Relaxed surfaces of TaW3 (Immm)

Miller indices refer to the conventional cell with roughly a = 3.2 Å, b = 4.5 Å, c = 9.1 Å. A slab's termination, or an adsorbate's site, needn't be the most stable one. Unless it was free, the lattice is the bulk crystal's, which may come from another functional.

A (001) slab (3 Ta and 9 W atoms), relaxed in r2SCAN with the first 4 atoms held:
12
Lattice="3.1957 0 0 0 4.5162 0 0 0 26.2463" pbc="T T F"
W 1.598 0 12.039
W 0 2.258 11.976
W 0 0 14.27
Ta 1.598 2.258 14.27
W 1.598 0 7.511
W 0 2.258 7.573
Ta 0 0 9.729
W 1.598 2.258 9.743
W 1.598 0 16.512
W 0 2.258 16.568
W 1.598 2.258 18.691
Ta 0 0 18.793

A (112) slab (7 Ta and 21 W atoms), relaxed in r2SCAN:
28
Lattice="5.3042 0 0 0.9599 5.4485 0 0 0 28.4922" pbc="T T F"
Ta 4.334 2.054 7.462
W 1.87 3.398 7.543
W 4.837 4.78 7.542
W 1.481 0.669 7.561
W 5.281 0.015 9.704
W 2.9 1.363 9.724
W 0.506 2.721 9.733
Ta 3.379 4.082 9.725
Ta 1.453 0.685 11.991
W 4.319 2.048 11.976
W 1.936 3.41 11.988
W 4.852 4.765 12.003
W 0.014 0.003 14.246
Ta 0.494 2.727 14.246
W 3.358 4.094 14.23
W 2.933 1.36 14.262
W 1.44 0.689 16.489
W 4.356 2.044 16.504
W 1.972 3.406 16.516
Ta 4.838 4.769 16.501
Ta 2.913 1.372 18.767
W 0.481 2.733 18.759
W 3.392 4.091 18.768
W 1.011 5.439 18.788
W 4.422 2.056 20.949
W 4.811 4.785 20.931
W 1.454 0.675 20.95
Ta 1.958 3.401 21.03

A (010) slab (7 Ta and 21 W atoms), relaxed in r2SCAN:
28
Lattice="3.1957 0 0 0 9.0516 0 0 0 28.4485" pbc="T T F"
Ta 0 0 7.435
W 0 4.526 7.507
W 1.598 2.321 7.554
W 1.598 6.73 7.554
W 1.598 0 9.683
W 0 2.234 9.703
Ta 1.598 4.526 9.728
W 0 6.818 9.703
Ta 0 0 11.959
W 1.598 2.291 11.974
W 0 4.526 11.975
W 1.598 6.761 11.974
W 1.598 0 14.224
W 0 2.226 14.224
Ta 1.598 4.526 14.224
W 0 6.825 14.224
Ta 0 0 16.49
W 1.598 2.291 16.475
W 0 4.526 16.473
W 1.598 6.761 16.475
W 0 2.234 18.745
Ta 1.598 4.526 18.721
W 0 6.818 18.745
W 1.598 0 18.765
W 1.598 2.321 20.894
W 0 4.526 20.942
W 1.598 6.73 20.894
Ta 0 0 21.014

A (110) slab (12 Ta and 36 W atoms), relaxed in r2SCAN:
48
Lattice="5.5324 0 0 0 9.0516 0 0 0 30.5518" pbc="T T F"
W 0.855 6.751 7.707
W 3.621 6.827 7.707
Ta 1.81 0.037 8.759
W 1.812 4.536 8.828
Ta 4.576 4.489 8.759
W 4.578 9.042 8.828
W 0.054 2.222 10.009
W 2.82 2.304 10.009
W 0.011 6.82 10.09
W 2.777 6.758 10.09
W 0.944 0.017 11.348
W 3.71 4.509 11.348
Ta 3.703 0.015 11.353
Ta 0.936 4.511 11.353
W 1.86 2.232 12.656
W 4.626 2.294 12.656
W 1.847 6.818 12.69
W 4.613 6.76 12.69
Ta 0.01 0.002 13.972
W 2.776 0.004 13.971
W 0.01 4.522 13.971
Ta 2.776 4.523 13.972
W 3.689 2.231 15.274
W 0.923 2.295 15.274
W 0.934 6.757 15.278
W 3.7 6.821 15.278
W 1.847 4.529 16.581
Ta 4.613 4.528 16.58
Ta 1.847 9.049 16.58
W 4.613 9.048 16.581
W 0.009 2.234 17.862
W 2.775 2.292 17.862
W 2.763 6.758 17.896
W 5.529 6.819 17.896
Ta 0.92 4.541 19.198
W 3.679 4.543 19.204
W 0.912 9.034 19.204
Ta 3.686 9.037 19.198
W 1.846 2.232 20.462
W 4.612 2.294 20.462
W 4.569 6.748 20.543
W 1.803 6.83 20.543
W 2.81 0.01 21.723
W 0.044 4.516 21.723
Ta 2.813 4.563 21.793
Ta 0.047 9.015 21.793
W 3.768 2.225 22.845
W 1.001 2.301 22.845

A (114) slab (14 Ta and 42 W atoms), relaxed in r2SCAN:
56
Lattice="5.5324 0 0 1.8511 13.8135 0 0 0 26.9136" pbc="T T F"
W 0.867 5.465 7.684
W 3.604 5.504 7.726
Ta 0.822 1.051 8.427
Ta 1.8 7.923 8.359
W 4.56 7.921 8.442
W 3.586 1.116 8.489
W 1.832 3.508 9.2
W 4.599 3.452 9.18
W 5.534 10.291 9.197
W 2.771 10.373 9.249
Ta 6.49 12.805 9.933
W 3.721 12.802 9.98
W 2.768 5.943 10.085
Ta 5.541 5.941 10.084
W 2.775 1.468 10.85
W 5.547 1.505 10.904
W 3.681 8.386 10.874
W 6.457 8.426 10.918
W 1.856 10.875 11.714
Ta 4.622 10.879 11.718
W 0.923 3.96 11.776
Ta 3.685 3.954 11.775
W 2.777 13.314 12.544
W 1.844 6.408 12.628
W 5.55 13.355 12.593
W 4.607 6.447 12.663
Ta 1.841 1.99 13.457
W 4.607 1.99 13.457
Ta 2.766 8.897 13.457
W 5.532 8.897 13.457
W 5.515 4.439 14.321
W 6.458 11.347 14.251
W 3.689 11.386 14.286
W 2.755 4.48 14.369
W 2.759 0.021 15.138
Ta 5.529 0.026 15.138
W 3.677 6.918 15.2
Ta 6.443 6.915 15.196
W 3.667 2.475 16.009
W 1.851 9.408 16.039
W 4.608 9.368 15.995
W 0.906 2.513 16.064
W 2.765 11.851 16.828
Ta 5.524 11.853 16.829
W 1.812 4.992 16.934
Ta 4.575 4.989 16.981
W 1.849 0.473 17.714
W 4.615 0.528 17.734
W 2.761 7.421 17.665
W 5.531 7.503 17.717
W 5.628 2.865 18.425
Ta 2.86 2.93 18.487
W 6.505 9.873 18.471
Ta 3.733 9.87 18.554
W 1.928 12.29 19.188
W 4.665 12.329 19.229
